Relaxed crystal structures

NaTaWN4 (P4/nmm), relaxed in r2SCAN:
{"group": "P4/nmm", "origin": 2, "cell": {"a": 4.114, "c": 10.859}, "sites": [["Na", "2c", 0.25, 0.25, 0.3843], ["Ta", "2a", 0.75, 0.25, 0], ["W", "2c", 0.25, 0.25, 0.7611], ["N", "2c", 0.25, 0.25, 0.6035], ["N", "2c", 0.25, 0.25, 0.994], ["N", "4f", 0.75, 0.25, 0.1933]]}

NaTaWN4 (I-4), relaxed in r2SCAN:
{"group": "I-4", "cell": {"a": 5.349, "c": 8.71}, "sites": [["Ta", "2a", 0, 0, 0], ["W", "2c", 0, 0.5, 0.25], ["Na", "2d", 0, 0.5, 0.75], ["N", "8g", 0.1439, 0.2525, 0.1299]]}

NaTaWN4 (Pnma), relaxed in r2SCAN:
{"group": "Pnma", "cell": {"a": 9.579, "b": 3.027, "c": 11.187}, "sites": [["Na", "4c", 0.7664, 0.25, 0.6567], ["W", "4c", 0.3964, 0.25, 0.0997], ["Ta", "4c", 0.4535, 0.25, 0.6167], ["N", "4c", 0.2077, 0.25, 0.1483], ["N", "4c", 0.1146, 0.25, 0.4874], ["N", "4c", 0.5297, 0.25, 0.7883], ["N", "4c", 0.4227, 0.25, 0.4258]]}

NaTaWN4 (Pmn21), relaxed in r2SCAN:
{"group": "Pmn2_1", "cell": {"a": 3.778, "b": 5.836, "c": 9.284}, "sites": [["Na", "2a", 0, 0.2327, 0], ["Ta", "2a", 0, 0.2907, 0.4275], ["W", "2a", 0, 0.7873, 0.1968], ["N", "2a", 0, 0.0807, 0.2527], ["N", "2a", 0, 0.2952, 0.6506], ["N", "2a", 0, 0.6041, 0.3678], ["N", "2a", 0, 0.8027, 0.9742]]}

NaTaWN4 (P21), relaxed in r2SCAN:
{"group": "P2_1", "cell": {"a": 5.777, "b": 9.407, "c": 7.478, "beta": 89.66}, "sites": [["Na", "2a", 0.2461, 0, 0.8735], ["Na", "2a", 0.2512, 0.0004, 0.3759], ["Ta", "2a", 0.2876, 0.4168, 0.8764], ["W", "2a", 0.2844, 0.4138, 0.3759], ["W", "2a", 0.7845, 0.1885, 0.8763], ["Ta", "2a", 0.7893, 0.1853, 0.3764], ["N", "2a", 0.0829, 0.2432, 0.8768], ["N", "2a", 0.1025, 0.2471, 0.3736], ["N", "2a", 0.3052, 0.6383, 0.8777], ["N", "2a", 0.3023, 0.6372, 0.3708], ["N", "2a", 0.6032, 0.3589, 0.8742], ["N", "2a", 0.5871, 0.3623, 0.3762], ["N", "2a", 0.8053, 0.9665, 0.8706], ["N", "2a", 0.8082, 0.9649, 0.3779]]}

NaTaWN4 (P21/m), relaxed in r2SCAN:
{"group": "P2_1/m", "cell": {"a": 6.134, "b": 3.904, "c": 7.874, "beta": 96.06}, "sites": [["W", "2e", 0.6343, 0.25, 0.149], ["Ta", "2e", 0.1328, 0.25, 0.1288], ["N", "2e", 0.8662, 0.25, 0.9283], ["N", "2e", 0.3728, 0.25, 0.9309], ["N", "2e", 0.9003, 0.25, 0.2875], ["N", "2e", 0.4176, 0.25, 0.2939], ["Na", "2e", 0.7331, 0.25, 0.5498]]}

NaTaWN4 (P-1), relaxed in r2SCAN:
{"group": "P-1", "cell": {"a": 6.126, "b": 7.775, "c": 7.918, "alpha": 90, "beta": 98.25, "gamma": 89.73}, "sites": [["W", "2i", 0.6486, 0.1249, 0.1502], ["Ta", "2i", 0.6451, 0.6244, 0.1341], ["Ta", "2i", 0.1454, 0.1262, 0.1271], ["W", "2i", 0.1487, 0.6247, 0.1467], ["N", "2i", 0.8672, 0.1306, 0.9266], ["N", "2i", 0.8589, 0.6192, 0.9292], ["N", "2i", 0.36, 0.1195, 0.9306], ["N", "2i", 0.3676, 0.6307, 0.9307], ["N", "2i", 0.9205, 0.1252, 0.289], ["N", "2i", 0.9365, 0.624, 0.2906], ["N", "2i", 0.4335, 0.1248, 0.2928], ["N", "2i", 0.4179, 0.6247, 0.2928], ["Na", "2i", 0.7476, 0.1208, 0.5489], ["Na", "2i", 0.7452, 0.6278, 0.545]]}

NaTaWN4 (P-1), relaxed in r2SCAN:
{"group": "P-1", "cell": {"a": 4.928, "b": 4.95, "c": 7.901, "alpha": 77, "beta": 81.14, "gamma": 78.04}, "sites": [["Na", "1a", 0, 0, 0], ["Na", "1e", 0.5, 0.5, 0], ["Ta", "2i", 0.0195, 0.2989, 0.3623], ["W", "2i", 0.4773, 0.1954, 0.6536], ["N", "2i", 0.2091, 0.3953, 0.7961], ["N", "2i", 0.2393, 0.9873, 0.5711], ["N", "2i", 0.2616, 0.5369, 0.4274], ["N", "2i", 0.3108, 0.0922, 0.2028]]}

NaTaWN4 (P-1), relaxed in r2SCAN:
{"group": "P-1", "cell": {"a": 5.328, "b": 6.151, "c": 6.245, "alpha": 106, "beta": 101.17, "gamma": 90.93}, "sites": [["Ta", "2i", 0.2613, 0.1276, -0.0177], ["W", "2i", 0.2325, 0.618, -0.0594], ["N", "2i", 0.9521, 0.1825, 0.1913], ["N", "2i", 0.961, 0.6706, 0.1743], ["N", "2i", 0.4718, 0.4223, 0.187], ["N", "2i", 0.4517, 0.9166, 0.1758], ["Na", "2i", 0.3406, 0.7546, 0.4846]]}

NaTaWN4 (Pna21), relaxed in r2SCAN:
{"group": "Pna2_1", "cell": {"a": 10.475, "b": 8.077, "c": 5.763}, "sites": [["W", "4a", 0.4035, 0.2905, 0.2492], ["Ta", "4a", 0.1917, 0.9996, 0.2486], ["N", "4a", 0.0766, 0.1825, 0.2092], ["N", "4a", 0.3644, 0.0715, 0.1672], ["N", "4a", 0.1876, 0.9382, 0.5692], ["N", "4a", 0.1392, 0.8157, 0.0585], ["Na", "4a", 0.1081, 0.5239, 0.2328]]}

NaTaWN4 (Pm), relaxed in r2SCAN:
{"group": "Pm", "cell": {"a": 6.124, "b": 3.894, "c": 7.912, "beta": 81.94}, "sites": [["W", "1a", 0.616, 0, 0.147], ["W", "1b", 0.4168, 0.5, 0.8519], ["Ta", "1a", 0.1204, 0, 0.1251], ["Ta", "1b", 0.9121, 0.5, 0.8639], ["N", "1a", 0.9015, 0, 0.93], ["N", "1b", 0.133, 0.5, 0.066], ["N", "1a", 0.4073, 0, 0.9248], ["N", "1b", 0.6289, 0.5, 0.0673], ["N", "1a", 0.8323, 0, 0.2901], ["N", "1b", 0.205, 0.5, 0.7069], ["N", "1a", 0.3478, 0, 0.2868], ["N", "1b", 0.6835, 0.5, 0.7047], ["Na", "1a", 0.5181, 0, 0.5445], ["Na", "1b", 0.0081, 0.5, 0.4507]]}

NaTaWN4 (C2221), relaxed in r2SCAN:
{"group": "C222_1", "cell": {"a": 8.02, "b": 8.18, "c": 7.577}, "sites": [["Na", "4b", 0, 0.21, 0.25], ["Ta", "4b", 0, 0.8102, 0.25], ["W", "4a", 0.3134, 0, 0], ["N", "8c", 0.0546, 0.3192, 0.5455], ["N", "8c", 0.1813, 0.0446, 0.8057]]}

LiTaWN4 (Pmn21), relaxed in r2SCAN:
{"group": "Pmn2_1", "cell": {"a": 3.747, "b": 5.367, "c": 9.024}, "sites": [["Li", "2a", 0, 0.2076, 0], ["Ta", "2a", 0, 0.3142, 0.4429], ["W", "2a", 0, 0.8185, 0.211], ["N", "2a", 0, 0.1483, 0.2395], ["N", "2a", 0, 0.2807, 0.6725], ["N", "2a", 0, 0.665, 0.4061], ["N", "2a", 0, 0.805, 0.9827]]}

LiTaWN4 (P-1), relaxed in r2SCAN:
{"group": "P-1", "cell": {"a": 6.206, "b": 7.696, "c": 7.45, "alpha": 90, "beta": 82.75, "gamma": 89.77}, "sites": [["W", "2i", 0.5962, 0.1249, 0.1586], ["Ta", "2i", 0.6001, 0.6253, 0.142], ["Ta", "2i", 0.0962, 0.1254, 0.1425], ["W", "2i", 0.0946, 0.6252, 0.1589], ["N", "2i", 0.8912, 0.1309, 0.9259], ["N", "2i", 0.8815, 0.6189, 0.9267], ["N", "2i", 0.3841, 0.119, 0.9265], ["N", "2i", 0.3967, 0.6309, 0.924], ["N", "2i", 0.8178, 0.1265, 0.304], ["N", "2i", 0.8351, 0.6238, 0.3059], ["N", "2i", 0.332, 0.1236, 0.3089], ["N", "2i", 0.3172, 0.6264, 0.3075], ["Li", "2i", 0.7182, 0.1249, 0.5646], ["Li", "2i", 0.7238, 0.6247, 0.5661]]}

NaTaWN4 (P-1), relaxed in r2SCAN+rVV10:
{"group": "P-1", "cell": {"a": 6.108, "b": 7.76, "c": 7.966, "alpha": 89.99, "beta": 102.49, "gamma": 89.76}, "sites": [["W", "2i", 0.6681, 0.1251, 0.1514], ["Ta", "2i", 0.6635, 0.6238, 0.1359], ["Ta", "2i", 0.164, 0.1255, 0.1275], ["W", "2i", 0.1691, 0.6246, 0.1471], ["N", "2i", 0.8585, 0.1306, 0.9268], ["N", "2i", 0.8501, 0.6193, 0.9281], ["N", "2i", 0.3513, 0.1196, 0.9291], ["N", "2i", 0.358, 0.6308, 0.9312], ["N", "2i", 0.9526, 0.1254, 0.2934], ["N", "2i", 0.968, 0.624, 0.2938], ["N", "2i", 0.4642, 0.1248, 0.2934], ["N", "2i", 0.4494, 0.6248, 0.2946], ["Na", "2i", 0.7714, 0.1211, 0.55], ["Na", "2i", 0.7713, 0.6294, 0.5463]]}

NaTaWN4 (Pmn21), relaxed in r2SCAN+rVV10:
{"group": "Pmn2_1", "cell": {"a": 3.755, "b": 5.779, "c": 9.299}, "sites": [["Na", "2a", 0, 0.2359, 0], ["Ta", "2a", 0, 0.2909, 0.4249], ["W", "2a", 0, 0.7882, 0.1943], ["N", "2a", 0, 0.0857, 0.2479], ["N", "2a", 0, 0.299, 0.6483], ["N", "2a", 0, 0.6077, 0.3669], ["N", "2a", 0, 0.8065, 0.9719]]}

NaTaWN4 (Pnma), relaxed in r2SCAN:
{"group": "Pnma", "cell": {"a": 9.382, "b": 3.909, "c": 9.819}, "sites": [["Na", "4c", 0.0271, 0.25, 0.1313], ["Ta", "4c", 0.3685, 0.25, 0.9834], ["W", "4c", 0.2019, 0.25, 0.7356], ["N", "4c", 0.0975, 0.25, 0.527], ["N", "4c", 0.1599, 0.25, 0.918], ["N", "4c", 0.3262, 0.25, 0.1873], ["N", "4c", 0.3902, 0.25, 0.7601]]}

NaTaWN4 (Pnma), relaxed in r2SCAN+rVV10:
{"group": "Pnma", "cell": {"a": 9.262, "b": 3.908, "c": 9.823}, "sites": [["Na", "4c", 0.0271, 0.25, 0.131], ["Ta", "4c", 0.3675, 0.25, 0.9834], ["W", "4c", 0.2007, 0.25, 0.7354], ["N", "4c", 0.0989, 0.25, 0.5266], ["N", "4c", 0.1573, 0.25, 0.9179], ["N", "4c", 0.3266, 0.25, 0.1876], ["N", "4c", 0.3914, 0.25, 0.7608]]}
